Relaxed point defects in CdZnSn2N4 (I-4)

Each is one defect in a periodic cell, named by the atoms that it adds and removes. Nearby atoms may have rearranged, and its site needn't be the most stable one. Unless it was free, the lattice is the bulk crystal's, which may come from another functional.

Cd in place of one N atom (Cd9N31Sn16Zn8, charge +1), loosely relaxed in r2SCAN+rVV10:
64
Lattice="-9.7698 0 0 0 -9.7698 0 -4.8849 -4.8849 9.6406" pbc="T T T"
Sn -2.452 -7.295 0.01
Cd -4.92 -4.903 0.021
N -3.607 -3.545 1.237
N -1.224 -1.265 1.225
N -3.583 -8.46 1.272
N -6.234 -6.244 1.283
N -1.366 -6.084 1.283
N -8.456 -3.584 1.28
N -6.053 -1.41 1.261
Cd -9.266 -8.705 1.567
Sn -2.459 -9.79 2.367
Zn -4.89 -7.332 2.4
Sn -7.312 -4.874 2.414
Sn -2.522 -4.788 2.426
Zn -9.738 -2.454 2.406
Zn -4.835 -2.489 2.436
Sn -7.149 -9.957 2.49
Zn -10.15 -6.776 2.813
N -10.776 -8.647 3.424
N -3.691 -10.948 3.528
N -3.748 -6.03 3.534
N -10.91 -3.712 3.53
N -8.581 -11.05 3.609
N -5.939 -8.651 3.559
N -8.611 -5.947 3.64
N -5.991 -3.762 3.554
Sn -9.685 -9.818 4.823
Sn -4.807 -9.796 4.819
Cd -7.286 -7.356 4.795
Cd -12.186 -7.299 4.796
Cd -12.191 -12.212 4.865
Sn -4.872 -4.906 4.855
Sn -9.776 -4.766 4.895
Cd -7.262 -2.503 4.903
N -3.627 -8.648 6.037
N -10.889 -10.892 6.093
N -6.004 -10.875 6.089
N -8.591 -8.626 6.086
N -10.896 -6.019 6.084
N -6.014 -6.049 6.135
N -3.73 -3.753 6.127
N -8.635 -3.703 6.185
Sn -4.851 -12.156 7.216
Zn -7.314 -9.769 7.217
Zn -12.139 -9.743 7.207
Sn -4.842 -7.436 7.156
Sn -9.745 -7.33 7.214
Zn -12.178 -4.881 7.221
Zn -7.371 -4.898 7.19
Sn -9.781 -12.161 7.294
N -6.253 -13.268 8.277
N -13.326 -10.967 8.289
N -11.032 -8.478 8.344
N -6.164 -8.492 8.34
N -13.277 -6.274 8.279
N -8.448 -6.176 8.348
N -11.105 -13.335 8.381
N -8.455 -11.015 8.384
Cd -5.124 -5.133 9.071
Sn -12.337 -12.208 9.613
Cd -14.634 -9.764 9.638
Sn -12.167 -7.361 9.639
Sn -7.317 -7.345 9.604
Cd -9.773 -4.878 9.611

Cd in place of one N atom (Cd9N31Sn16Zn8, charge +2, atomic moments summing to 0.7 μB), loosely relaxed in r2SCAN+rVV10:
64
Lattice="-9.7698 0 0 0 -9.7698 0 -4.8849 -4.8849 9.6406" pbc="T T T"
Sn -7.422 -7.36 0.001
Sn -2.465 -7.287 0.007
Cd -4.925 -4.902 0.027
N -3.596 -3.549 1.235
N -6.045 -1.408 1.237
N -1.228 -1.249 1.224
N -3.593 -8.454 1.27
N -6.235 -6.247 1.297
N -1.36 -6.091 1.277
N -8.459 -3.577 1.28
Cd -9.277 -8.814 1.631
Sn -2.478 -9.788 2.366
Zn -4.874 -7.317 2.401
Sn -7.317 -4.871 2.414
Sn -2.506 -4.79 2.424
Zn -9.747 -2.451 2.386
Zn -4.826 -2.501 2.433
Sn -7.051 -9.985 2.53
Zn -10.14 -6.79 2.794
N -10.794 -8.644 3.425
N -3.706 -10.946 3.528
N -3.744 -6.019 3.533
N -10.899 -3.704 3.525
N -8.595 -10.977 3.557
N -5.921 -8.63 3.579
N -8.612 -5.955 3.631
N -6.003 -3.749 3.551
Sn -9.709 -9.796 4.839
Sn -4.793 -9.796 4.841
Cd -12.191 -7.292 4.8
Cd -7.296 -7.346 4.805
Sn -4.877 -4.894 4.847
Cd -12.194 -12.217 4.853
Sn -9.777 -4.774 4.887
Cd -7.281 -2.482 4.886
N -10.9 -10.898 6.09
N -6.009 -10.876 6.091
N -8.593 -8.625 6.091
N -3.618 -8.65 6.056
N -10.895 -6.019 6.083
N -6.012 -6.043 6.126
N -3.731 -3.75 6.123
N -8.634 -3.691 6.164
Sn -4.855 -12.163 7.215
Zn -12.145 -9.76 7.231
Zn -7.318 -9.767 7.222
Sn -4.844 -7.427 7.155
Sn -9.75 -7.33 7.217
Zn -12.182 -4.884 7.209
Zn -7.373 -4.893 7.175
Sn -9.786 -12.163 7.29
N -6.256 -13.26 8.285
N -13.324 -11.015 8.331
N -6.161 -8.491 8.337
N -13.282 -6.263 8.276
N -8.44 -6.177 8.337
N -11.102 -13.35 8.376
N -8.467 -11.013 8.38
N -11.037 -8.479 8.35
Cd -5.132 -5.125 9.059
Cd -14.631 -9.761 9.633
Sn -12.18 -7.36 9.63
Sn -7.312 -7.343 9.599
Cd -9.753 -4.878 9.59

Cd in place of one Sn atom (Cd9N32Sn15Zn8, charge -2), relaxed in r2SCAN+rVV10:
64
Lattice="-9.7698 0 0 0 -9.7698 0 -4.8849 -4.8849 9.6406" pbc="T T T"
Sn -7.329 -7.315 0.012
Sn -2.445 -7.336 0.011
Cd -9.768 -4.881 0.006
Cd -0.01 -0.002 0.006
N -8.481 -8.46 1.288
N -3.592 -8.461 1.298
N -6.18 -6.19 1.299
N -1.291 -6.197 1.291
N -8.496 -3.577 1.304
N -3.577 -3.576 1.268
N -6.192 -1.311 1.272
N -1.281 -1.308 1.303
Sn -7.331 -9.777 2.405
Sn -2.436 -9.774 2.41
Zn -9.77 -7.329 2.436
Zn -4.885 -7.325 2.406
Sn -7.337 -4.88 2.411
Sn -2.437 -4.875 2.406
Zn -9.77 -2.439 2.407
Zn -4.882 -2.442 2.382
N -8.638 -10.929 3.512
N -3.755 -10.919 3.53
N -10.903 -8.639 3.548
N -6.018 -8.621 3.517
N -8.64 -6.017 3.547
N -3.753 -6.028 3.517
N -10.904 -3.719 3.515
N -6.016 -3.733 3.529
Sn -9.737 -9.77 4.839
Sn -4.899 -9.769 4.808
Cd -12.194 -7.327 4.835
Cd -7.352 -7.33 4.84
Sn -9.803 -4.884 4.837
Sn -4.873 -4.884 4.808
Cd -7.334 -2.436 4.803
Cd -2.44 -2.448 4.806
N -8.509 -8.732 6.039
N -11.04 -5.92 6.033
N -10.926 -10.922 6.093
N -6.021 -10.925 6.089
N -3.751 -8.643 6.091
N -6.017 -6.016 6.087
N -8.613 -3.737 6.096
N -3.752 -3.731 6.093
Sn -9.77 -12.213 7.231
Sn -4.888 -12.213 7.227
Zn -12.223 -9.781 7.243
Zn -7.321 -9.777 7.217
Cd -9.778 -7.326 7.223
Sn -4.883 -7.327 7.228
Zn -12.218 -4.875 7.219
Zn -7.316 -4.881 7.239
N -11.084 -13.341 8.372
N -6.177 -13.34 8.368
N -13.371 -11.082 8.368
N -8.457 -11.076 8.368
N -11.184 -8.585 8.419
N -6.179 -8.479 8.365
N -13.364 -6.171 8.367
N -8.367 -6.066 8.414
Cd -9.774 -9.743 9.609
Sn -12.216 -7.359 9.624
Sn -7.33 -7.293 9.619
Cd -9.769 -4.909 9.611

Cd in place of one Sn atom (Cd9N32Sn15Zn8, charge -1, atomic moments summing to 0.8 μB), relaxed in r2SCAN+rVV10:
64
Lattice="-9.7698 0 0 0 -9.7698 0 -4.8849 -4.8849 9.6406" pbc="T T T"
Cd -0.007 -9.769 0.004
Sn -7.332 -7.321 0.01
Sn -2.445 -7.333 0.012
Cd -9.769 -4.882 0.013
N -8.482 -8.461 1.29
N -3.604 -8.473 1.287
N -6.182 -6.193 1.296
N -1.294 -6.197 1.294
N -8.485 -3.567 1.294
N -3.58 -3.575 1.27
N -6.184 -1.309 1.264
N -1.279 -1.303 1.304
Sn -7.33 -9.778 2.398
Sn -2.438 -9.773 2.413
Zn -9.77 -7.327 2.434
Zn -4.892 -7.328 2.408
Sn -7.334 -4.879 2.409
Sn -2.441 -4.877 2.409
Zn -9.769 -2.437 2.409
Zn -4.881 -2.442 2.383
N -8.632 -10.925 3.523
N -3.759 -10.915 3.529
N -6.029 -8.621 3.53
N -8.64 -6.015 3.546
N -3.756 -6.036 3.52
N -10.901 -3.718 3.512
N -6.016 -3.732 3.525
N -10.905 -8.632 3.551
Sn -9.759 -9.778 4.836
Sn -4.893 -9.772 4.815
Cd -12.199 -7.325 4.84
Cd -7.35 -7.32 4.831
Sn -9.798 -4.877 4.836
Sn -4.88 -4.884 4.807
Cd -7.328 -2.444 4.806
Cd -2.444 -2.448 4.803
N -8.502 -8.738 6.048
N -11.028 -5.925 6.042
N -10.932 -10.921 6.097
N -6.025 -10.923 6.091
N -3.749 -8.641 6.095
N -6.027 -6.018 6.088
N -8.613 -3.735 6.098
N -3.756 -3.73 6.088
Sn -9.77 -12.214 7.232
Sn -4.888 -12.213 7.231
Zn -12.231 -9.785 7.244
Zn -7.31 -9.793 7.23
Cd -9.77 -7.314 7.226
Sn -4.886 -7.328 7.227
Zn -12.225 -4.871 7.211
Zn -7.306 -4.869 7.235
N -11.086 -13.348 8.366
N -6.18 -13.34 8.37
N -13.371 -11.079 8.372
N -8.462 -11.075 8.37
N -11.168 -8.584 8.403
N -6.181 -8.481 8.364
N -13.364 -6.168 8.359
N -8.356 -6.074 8.404
Cd -9.773 -9.75 9.618
Sn -12.212 -7.346 9.611
Sn -7.318 -7.304 9.63
Cd -9.772 -4.908 9.601

Zn in place of one N atom (Cd8N31Sn16Zn9, charge +1), loosely relaxed in r2SCAN+rVV10:
64
Lattice="-9.7698 0 0 0 -9.7698 0 -4.8849 -4.8849 9.6406" pbc="T T T"
Cd -9.677 -9.655 0.022
Cd -4.917 -4.94 0.018
N -1.331 -6.145 1.239
N -3.601 -3.562 1.247
N -8.519 -3.536 1.226
N -1.239 -1.255 1.244
N -3.572 -8.477 1.255
N -6.347 -6.29 1.289
N -6.13 -1.382 1.279
Sn -7.371 -9.982 2.421
Sn -2.442 -9.78 2.389
Zn -4.79 -7.348 2.389
Sn -2.472 -4.845 2.387
Sn -7.328 -4.734 2.359
Zn -9.813 -2.461 2.401
Zn -4.832 -2.439 2.427
Zn -7.497 -7.508 2.505
Zn -10.089 -7.151 2.566
N -3.739 -10.892 3.546
N -10.893 -8.643 3.529
N -6.041 -8.622 3.538
N -8.579 -6.062 3.482
N -3.747 -6.027 3.507
N -10.893 -3.778 3.531
N -5.997 -3.724 3.534
N -8.665 -11.069 3.606
Sn -9.743 -9.798 4.809
Sn -4.86 -9.734 4.843
Cd -2.457 -7.319 4.814
Sn -9.76 -4.897 4.835
Sn -4.87 -4.892 4.811
Cd -12.196 -2.441 4.81
Cd -7.298 -2.487 4.884
Cd -7.267 -7.356 5.116
N -10.91 -10.905 6.078
N -6.048 -10.874 6.081
N -8.65 -8.666 6.136
N -3.714 -8.583 6.11
N -10.908 -6.053 6.085
N -8.616 -3.787 6.12
N -3.728 -3.745 6.075
N -5.985 -5.972 6.159
Sn -9.771 -12.204 7.212
Sn -4.894 -12.195 7.177
Zn -12.178 -9.745 7.179
Zn -12.193 -4.88 7.188
Zn -7.32 -9.777 7.254
Sn -9.779 -7.338 7.257
Sn -4.841 -7.301 7.272
Zn -7.323 -4.874 7.272
N -13.365 -10.978 8.223
N -11.073 -13.354 8.315
N -6.188 -8.45 8.343
N -6.163 -13.345 8.356
N -8.478 -11.059 8.359
N -11.065 -8.508 8.368
N -8.474 -6.17 8.361
N -13.318 -6.123 8.384
Sn -12.447 -12.333 9.471
Cd -9.805 -14.639 9.628
Sn -7.331 -12.216 9.609
Cd -4.88 -9.78 9.582
Sn -12.191 -7.329 9.604
Sn -7.313 -7.301 9.624

Zn in place of one N atom (Cd8N31Sn16Zn9, charge +2, atomic moments summing to 0.7 μB), loosely relaxed in r2SCAN+rVV10:
64
Lattice="-9.7698 0 0 0 -9.7698 0 -4.8849 -4.8849 9.6406" pbc="T T T"
Cd -4.894 -4.881 0.018
Sn -7.292 -2.447 0.004
N -3.617 -8.425 1.25
N -6.233 -6.246 1.239
N -3.542 -3.519 1.242
N -1.315 -6.134 1.263
N -8.454 -3.576 1.275
N -6.065 -1.357 1.256
N -1.225 -1.184 1.29
Zn -9.588 -9.637 2.103
Sn -7.101 -9.786 2.39
Sn -2.599 -9.767 2.396
Zn -4.874 -7.263 2.379
Sn -7.315 -4.903 2.382
Sn -2.457 -4.823 2.399
Zn -9.738 -2.555 2.425
Zn -4.851 -2.493 2.416
Zn -9.988 -7.037 2.602
N -10.826 -8.7 3.448
N -8.636 -10.869 3.521
N -5.934 -8.572 3.547
N -3.727 -6.007 3.513
N -6.018 -3.757 3.518
N -10.9 -3.729 3.546
N -3.768 -10.947 3.565
N -8.622 -6.016 3.555
Cd -12.189 -12.206 4.84
Sn -4.857 -9.753 4.846
Cd -12.193 -7.29 4.792
Cd -7.301 -7.322 4.816
Sn -4.871 -4.879 4.817
Sn -9.751 -4.843 4.847
Cd -7.301 -2.45 4.804
Sn -9.723 -9.776 4.939
N -10.919 -10.905 6.128
N -6.06 -10.863 6.076
N -8.583 -8.59 6.132
N -3.654 -8.621 6.066
N -10.889 -6.03 6.077
N -6.005 -6.019 6.102
N -8.618 -3.703 6.105
N -3.735 -3.737 6.102
Sn -4.87 -12.143 7.178
Zn -12.167 -9.736 7.244
Sn -4.842 -7.352 7.182
Zn -12.169 -4.87 7.18
Zn -7.329 -4.866 7.173
Sn -9.765 -12.193 7.272
Zn -7.311 -9.746 7.254
Sn -9.744 -7.296 7.254
N -11.096 -13.351 8.348
N -6.228 -13.268 8.281
N -13.336 -11.018 8.313
N -6.143 -8.454 8.348
N -13.274 -6.217 8.303
N -8.411 -6.142 8.344
N -8.462 -11.022 8.37
N -11.039 -8.46 8.365
Cd -4.878 -4.859 9.212
Sn -12.343 -12.284 9.628
Sn -7.329 -12.177 9.63
Cd -14.623 -9.761 9.614
Sn -7.264 -7.285 9.607
Cd -9.758 -4.866 9.567

Sn in place of one N atom (Cd8N31Sn17Zn8, charge +1), loosely relaxed in r2SCAN+rVV10:
64
Lattice="-9.7698 0 0 0 -9.7698 0 -4.8849 -4.8849 9.6406" pbc="T T T"
Cd -4.874 -9.767 0.002
Sn -2.431 -7.305 0.032
Cd -9.734 -4.918 0.014
Sn -7.296 -2.464 0.003
Sn -2.49 -2.506 0.001
Sn -9.025 -8.431 1.248
N -3.558 -8.476 1.292
N -6.12 -6.176 1.267
N -1.389 -6.068 1.319
N -8.458 -3.589 1.283
N -3.664 -3.563 1.277
N -6.092 -1.384 1.275
N -1.306 -1.368 1.288
Sn -2.44 -9.799 2.419
Zn -4.862 -7.331 2.405
Sn -7.314 -4.909 2.39
Zn -9.735 -2.458 2.424
Sn -7.208 -9.919 2.482
Sn -2.533 -4.783 2.452
Zn -4.884 -2.478 2.455
Zn -10.282 -7.012 2.848
N -3.727 -10.959 3.545
N -5.962 -8.642 3.546
N -8.66 -6.052 3.532
N -10.914 -3.712 3.548
N -8.6 -11.012 3.612
N -3.765 -6.014 3.559
N -6.025 -3.789 3.555
N -11.011 -8.663 3.689
Sn -9.71 -9.789 4.834
Sn -4.828 -9.784 4.818
Cd -7.299 -7.348 4.789
Sn -9.76 -4.825 4.831
Cd -12.188 -12.197 4.877
Cd -2.499 -7.251 4.898
Sn -4.893 -4.895 4.868
Cd -7.243 -2.466 4.853
N -10.854 -10.911 6.108
N -6 -10.882 6.097
N -8.582 -8.621 6.1
N -3.698 -8.635 6.081
N -6.025 -6.062 6.135
N -10.883 -5.996 6.094
N -8.561 -3.762 6.081
N -3.729 -3.753 6.131
Sn -9.658 -12.19 7.193
Sn -4.833 -12.153 7.227
Zn -7.294 -9.765 7.218
Zn -12.128 -9.714 7.163
Sn -4.877 -7.422 7.207
Sn -9.735 -7.309 7.207
Zn -12.171 -4.865 7.224
Zn -7.36 -4.915 7.18
N -13.286 -10.933 8.249
N -10.955 -13.354 8.271
N -6.235 -13.279 8.279
N -11.043 -8.442 8.327
N -13.31 -6.215 8.323
N -8.411 -11.041 8.364
N -6.176 -8.503 8.39
N -8.438 -6.178 8.364
Cd -5.272 -5.232 9.18
Sn -12.071 -12.111 9.455
Cd -9.757 -9.759 9.586

Sn in place of one N atom (Cd8N31Sn17Zn8, charge +3), loosely relaxed in r2SCAN+rVV10:
64
Lattice="-9.7698 0 0 0 -9.7698 0 -4.8849 -4.8849 9.6406" pbc="T T T"
Sn -2.467 -7.292 0.013
Cd -4.879 -4.854 0.047
Cd -9.761 -4.848 0.032
Sn -7.291 -2.478 0.029
N -3.537 -3.472 1.241
N -3.599 -8.448 1.286
N -6.241 -6.236 1.307
N -1.39 -6.067 1.265
N -8.461 -3.575 1.315
N -6.06 -1.405 1.283
N -1.118 -1.131 1.273
Sn -9.448 -9.078 1.507
Sn -2.525 -9.782 2.402
Zn -4.899 -7.326 2.41
Sn -7.307 -4.854 2.447
Sn -2.516 -4.782 2.427
Zn -4.831 -2.494 2.434
Zn -9.719 -2.484 2.484
Sn -7.156 -10.017 2.555
Zn -10.04 -6.801 2.652
N -10.693 -8.697 3.364
N -5.982 -8.635 3.542
N -3.744 -6.031 3.528
N -10.923 -3.717 3.547
N -3.713 -10.96 3.552
N -8.604 -5.969 3.622
N -5.97 -3.759 3.57
N -8.571 -11.081 3.698
Sn -4.837 -9.78 4.803
Cd -12.151 -7.299 4.757
Cd -7.303 -7.348 4.826
Cd -12.195 -12.219 4.881
Sn -9.675 -9.836 4.886
Sn -4.856 -4.91 4.865
Sn -9.795 -4.809 4.875
Cd -7.246 -2.543 4.953
N -3.596 -8.669 5.994
N -10.908 -10.904 6.122
N -6.039 -10.818 6.086
N -8.596 -8.616 6.124
N -10.896 -6.051 6.085
N -5.989 -6.056 6.158
N -8.679 -3.726 6.168
N -3.743 -3.745 6.163
Sn -4.815 -7.49 7.137
Sn -4.875 -12.091 7.18
Zn -12.128 -9.731 7.216
Zn -12.147 -4.896 7.197
Zn -7.433 -4.915 7.152
Sn -9.78 -12.177 7.299
Zn -7.341 -9.756 7.259
Sn -9.749 -7.331 7.253
N -6.333 -13.193 8.185
N -13.355 -10.947 8.311
N -13.252 -6.309 8.262
N -11.126 -13.358 8.401
N -8.489 -11.015 8.406
N -11.043 -8.481 8.38
N -6.151 -8.478 8.35
N -8.445 -6.157 8.372
Cd -5.068 -5.014 8.652
Cd -9.781 -14.651 9.637
Sn -12.277 -12.127 9.575
Sn -7.235 -7.269 9.606

Sn in place of one N atom (Cd8N31Sn17Zn8, charge +5), loosely relaxed in r2SCAN+rVV10:
64
Lattice="-9.7698 0 0 0 -9.7698 0 -4.8849 -4.8849 9.6406" pbc="T T T"
Sn -2.487 -7.285 0.007
Cd -9.771 -4.866 0.009
Cd -4.865 -4.853 0.041
N -3.517 -3.51 1.236
N -6.032 -1.401 1.189
N -3.645 -8.436 1.264
N -6.226 -6.238 1.32
N -1.353 -6.125 1.263
N -8.466 -3.579 1.299
N -1.225 -1.183 1.324
Sn -9.492 -9.458 1.851
Sn -2.642 -9.787 2.403
Zn -4.86 -7.283 2.412
Sn -7.336 -4.88 2.434
Sn -2.476 -4.815 2.414
Zn -9.782 -2.598 2.418
Zn -4.811 -2.563 2.404
Sn -6.783 -10.094 2.669
Zn -10.045 -6.895 2.655
N -8.652 -10.756 3.388
N -10.821 -8.705 3.401
N -3.747 -6.001 3.525
N -6.023 -3.731 3.539
N -3.817 -10.956 3.569
N -5.909 -8.566 3.621
N -8.622 -6.007 3.597
N -10.919 -3.731 3.564
Cd -12.193 -7.252 4.792
Cd -7.318 -7.32 4.847
Sn -4.878 -4.878 4.839
Cd -12.219 -2.456 4.843
Sn -9.749 -9.751 4.933
Sn -4.78 -9.744 4.925
Sn -9.779 -4.839 4.867
Cd -7.274 -2.492 4.892
N -10.924 -10.921 6.096
N -6.071 -10.826 6.08
N -8.598 -8.603 6.131
N -3.574 -8.623 6.091
N -10.89 -6.04 6.094
N -5.997 -6.031 6.123
N -8.634 -3.695 6.096
N -3.755 -3.734 6.137
Zn -7.381 -4.891 7.142
Sn -9.748 -12.174 7.248
Sn -4.894 -12.121 7.175
Sn -4.839 -7.406 7.165
Zn -12.169 -4.886 7.164
Zn -12.126 -9.747 7.252
Zn -7.338 -9.738 7.271
Sn -9.755 -7.314 7.267
N -6.308 -13.212 8.238
N -11.09 -13.368 8.328
N -13.362 -11.014 8.346
N -6.143 -8.47 8.347
N -13.259 -6.26 8.28
N -8.417 -6.149 8.337
N -8.49 -11.013 8.382
N -11.038 -8.488 8.385
Cd -5.001 -4.939 8.823
Sn -12.141 -12.117 9.527
Cd -9.742 -4.861 9.546
Sn -12.204 -7.376 9.636
Sn -7.258 -7.284 9.588

Sn in place of one N atom (Cd8N31Sn17Zn8, charge -1), loosely relaxed in r2SCAN+rVV10:
64
Lattice="-9.7698 0 0 0 -9.7698 0 -4.8849 -4.8849 9.6406" pbc="T T T"
Sn -2.406 -7.325 0.03
Cd -9.746 -4.938 0.024
N -3.563 -8.482 1.283
Sn -8.962 -8.431 1.262
N -6.075 -6.131 1.277
N -1.414 -6.063 1.33
N -8.456 -3.591 1.271
N -3.669 -3.569 1.276
N -6.082 -1.413 1.261
N -1.351 -1.413 1.289
Sn -2.419 -9.8 2.404
Zn -4.864 -7.34 2.408
Sn -7.31 -4.899 2.402
Zn -9.757 -2.462 2.408
Zn -4.873 -2.482 2.446
Sn -7.212 -9.937 2.468
Sn -2.547 -4.796 2.456
Zn -10.108 -7.007 2.791
N -3.719 -10.964 3.533
N -8.607 -11.036 3.614
N -5.944 -8.666 3.551
N -3.778 -6.016 3.577
N -8.633 -5.907 3.642
N -6.012 -3.766 3.562
N -10.945 -3.701 3.554
N -11.044 -8.646 3.689
Cd -7.319 -7.355 4.722
Sn -9.729 -9.777 4.793
Sn -4.823 -9.807 4.815
Cd -12.202 -12.186 4.889
Cd -2.495 -7.253 4.898
Sn -4.906 -4.895 4.877
Sn -9.783 -4.764 4.871
Cd -7.248 -2.47 4.867
N -10.853 -10.895 6.102
N -5.993 -10.897 6.107
N -3.717 -8.652 6.075
N -8.585 -8.629 6.076
N -6.056 -6.075 6.11
N -10.892 -5.984 6.102
N -3.736 -3.754 6.136
N -8.571 -3.724 6.12
Sn -9.659 -12.156 7.213
Zn -7.3 -9.774 7.208
Zn -12.145 -9.716 7.157
Sn -4.911 -7.431 7.186
Sn -9.741 -7.316 7.186
Zn -12.188 -4.867 7.249
Zn -7.361 -4.92 7.192
Sn -4.852 -12.186 7.265
N -6.281 -13.314 8.248
N -13.287 -10.944 8.249
N -13.308 -6.301 8.229
N -10.958 -13.329 8.267
N -11.039 -8.453 8.314
N -8.401 -11.03 8.382
N -6.193 -8.517 8.384
N -8.46 -6.191 8.354
Cd -5.125 -5.195 9.279
Sn -12.061 -12.097 9.495
Cd -9.775 -14.648 9.632
Cd -9.749 -9.742 9.58
Sn -7.381 -7.389 9.635
Sn -12.195 -7.345 9.615

Sn in place of one N atom (Cd8N31Sn17Zn8, charge +2, atomic moments summing to 0.8 μB), loosely relaxed in r2SCAN+rVV10:
64
Lattice="-9.7698 0 0 0 -9.7698 0 -4.8849 -4.8849 9.6406" pbc="T T T"
Sn -2.451 -7.302 0.02
Cd -9.753 -4.892 0.014
Sn -7.297 -2.47 0.003
Sn -9.055 -8.489 1.339
N -3.568 -8.473 1.287
N -6.143 -6.188 1.301
N -1.398 -6.064 1.296
N -8.46 -3.589 1.284
N -3.65 -3.55 1.267
N -6.088 -1.389 1.271
N -1.284 -1.356 1.269
Sn -2.444 -9.806 2.388
Zn -4.863 -7.349 2.421
Sn -7.317 -4.88 2.415
Sn -2.541 -4.779 2.448
Zn -9.738 -2.465 2.424
Sn -7.186 -9.965 2.52
Zn -4.871 -2.474 2.451
Zn -10.258 -6.886 2.836
N -3.709 -10.949 3.539
N -10.871 -8.656 3.543
N -10.914 -3.719 3.543
N -8.593 -11.048 3.628
N -5.962 -8.651 3.556
N -8.645 -6.022 3.568
N -3.756 -6.028 3.554
N -6.006 -3.776 3.562
Sn -9.69 -9.808 4.834
Sn -4.823 -9.795 4.82
Cd -7.296 -7.352 4.8
Cd -2.451 -7.286 4.839
Cd -12.193 -12.207 4.869
Sn -4.882 -4.903 4.866
Sn -9.775 -4.812 4.86
Cd -7.246 -2.494 4.887
N -10.874 -10.904 6.099
N -6.003 -10.88 6.1
N -8.587 -8.625 6.1
N -3.665 -8.635 6.051
N -6.021 -6.058 6.135
N -10.898 -6.015 6.092
N -8.593 -3.756 6.125
N -3.728 -3.754 6.131
Sn -9.7 -12.182 7.218
Sn -4.849 -12.167 7.218
Zn -7.301 -9.766 7.217
Zn -12.131 -9.712 7.161
Sn -4.858 -7.423 7.185
Sn -9.744 -7.322 7.213
Zn -12.182 -4.879 7.218
Zn -7.365 -4.923 7.188
N -11.021 -13.346 8.317
N -6.245 -13.279 8.283
N -13.321 -10.931 8.253
N -11.048 -8.462 8.337
N -13.302 -6.228 8.315
N -8.436 -11.034 8.368
N -6.17 -8.497 8.361
N -8.452 -6.179 8.361
Cd -5.24 -5.214 9.153
Sn -12.094 -12.039 9.466
Cd -9.767 -14.652 9.637
Cd -9.759 -9.754 9.61
Sn -7.36 -7.385 9.618

Sn in place of one N atom (Cd8N31Sn17Zn8, charge +4, atomic moments summing to 0.7 μB), loosely relaxed in r2SCAN+rVV10:
64
Lattice="-9.7698 0 0 0 -9.7698 0 -4.8849 -4.8849 9.6406" pbc="T T T"
Cd -4.883 -4.867 0.032
Sn -7.306 -2.484 0.003
N -3.52 -3.513 1.236
N -6.014 -1.406 1.206
N -3.632 -8.43 1.259
N -6.23 -6.232 1.267
N -1.341 -6.124 1.263
N -8.46 -3.579 1.3
N -1.233 -1.194 1.333
Sn -9.456 -9.539 1.869
Sn -2.635 -9.776 2.406
Zn -4.879 -7.265 2.379
Sn -7.313 -4.894 2.411
Sn -2.478 -4.823 2.409
Zn -9.775 -2.619 2.439
Zn -4.808 -2.556 2.419
Sn -6.854 -10.055 2.622
Zn -10.012 -6.915 2.633
N -10.782 -8.718 3.39
N -8.655 -10.853 3.492
N -3.748 -6.008 3.519
N -6.02 -3.739 3.542
N -3.796 -10.954 3.573
N -5.912 -8.566 3.59
N -8.612 -6 3.591
N -10.927 -3.746 3.571
Cd -12.185 -7.252 4.783
Cd -7.308 -7.321 4.837
Sn -4.874 -4.88 4.837
Cd -12.209 -12.223 4.855
Sn -4.795 -9.74 4.899
Sn -9.768 -4.84 4.869
Cd -7.297 -2.491 4.88
Sn -9.736 -9.768 4.957
N -10.93 -10.913 6.116
N -6.075 -10.824 6.062
N -8.591 -8.589 6.134
N -3.586 -8.611 6.066
N -10.89 -6.037 6.091
N -5.997 -6.028 6.127
N -8.647 -3.694 6.118
N -3.756 -3.734 6.137
Zn -7.377 -4.88 7.147
Sn -4.885 -12.096 7.167
Zn -12.136 -9.733 7.25
Sn -4.834 -7.401 7.166
Zn -12.155 -4.867 7.177
Sn -9.774 -12.177 7.282
Zn -7.33 -9.736 7.264
Sn -9.75 -7.303 7.267
N -6.296 -13.205 8.231
N -13.356 -10.973 8.3
N -6.141 -8.462 8.348
N -13.251 -6.259 8.283
N -8.418 -6.138 8.347
N -11.116 -13.339 8.354
N -8.479 -11.007 8.376
N -11.034 -8.473 8.377
Cd -4.961 -4.902 8.827
Cd -9.761 -4.843 9.547
Sn -12.308 -12.191 9.592
Sn -7.36 -12.164 9.639
Cd -14.641 -9.754 9.637
Sn -7.261 -7.283 9.591

Sn in place of one Cd atom (Cd7N32Sn17Zn8, charge +2), relaxed in r2SCAN+rVV10:
64
Lattice="-9.7698 0 0 0 -9.7698 0 -4.8849 -4.8849 9.6406" pbc="T T T"
Sn -2.455 -7.316 0.028
Sn -7.316 -2.455 0.029
N -8.542 -8.566 1.18
N -1.223 -1.21 1.186
N -3.598 -8.47 1.28
N -6.2 -6.214 1.281
N -1.285 -6.19 1.282
N -8.484 -3.584 1.28
N -3.569 -3.559 1.278
N -6.172 -1.303 1.285
Sn -7.312 -9.798 2.432
Sn -2.457 -9.743 2.43
Zn -9.794 -7.312 2.429
Zn -4.887 -7.323 2.408
Sn -7.335 -4.893 2.41
Sn -2.434 -4.879 2.409
Zn -9.744 -2.459 2.426
Zn -4.879 -2.447 2.408
N -8.646 -10.912 3.536
N -3.737 -10.918 3.532
N -10.896 -8.625 3.535
N -6.032 -8.618 3.532
N -8.644 -6.048 3.528
N -3.749 -6.028 3.52
N -10.897 -3.723 3.529
N -6.023 -3.739 3.519
Sn -9.771 -9.77 4.835
Sn -4.885 -9.77 4.819
Cd -7.339 -7.328 4.824
Cd -2.445 -7.318 4.804
Sn -9.771 -4.886 4.819
Sn -4.886 -4.884 4.801
Cd -7.33 -2.454 4.802
Cd -12.205 -2.445 4.823
N -10.919 -10.91 6.112
N -6.04 -10.92 6.101
N -8.624 -8.633 6.115
N -3.733 -8.621 6.107
N -10.937 -6.016 6.105
N -6.032 -6.012 6.097
N -8.606 -3.759 6.108
N -3.74 -3.76 6.101
Sn -9.764 -12.221 7.224
Sn -4.86 -12.2 7.203
Zn -12.208 -9.767 7.223
Zn -7.329 -9.774 7.224
Sn -9.777 -7.319 7.224
Sn -4.912 -7.34 7.206
Zn -12.197 -4.862 7.207
Zn -7.341 -4.913 7.207
N -11.078 -13.366 8.353
N -13.356 -11.058 8.351
N -8.444 -11.085 8.355
N -11.099 -8.452 8.355
N -6.188 -8.478 8.353
N -8.467 -6.171 8.354
N -6.094 -13.427 8.455
N -13.446 -6.111 8.456
Sn -12.203 -12.2 9.608
Cd -9.771 -9.77 9.634
Cd -4.887 -9.769 9.634
Sn -7.338 -7.336 9.609
Cd -9.773 -4.884 9.633
Sn -4.888 -4.886 9.638
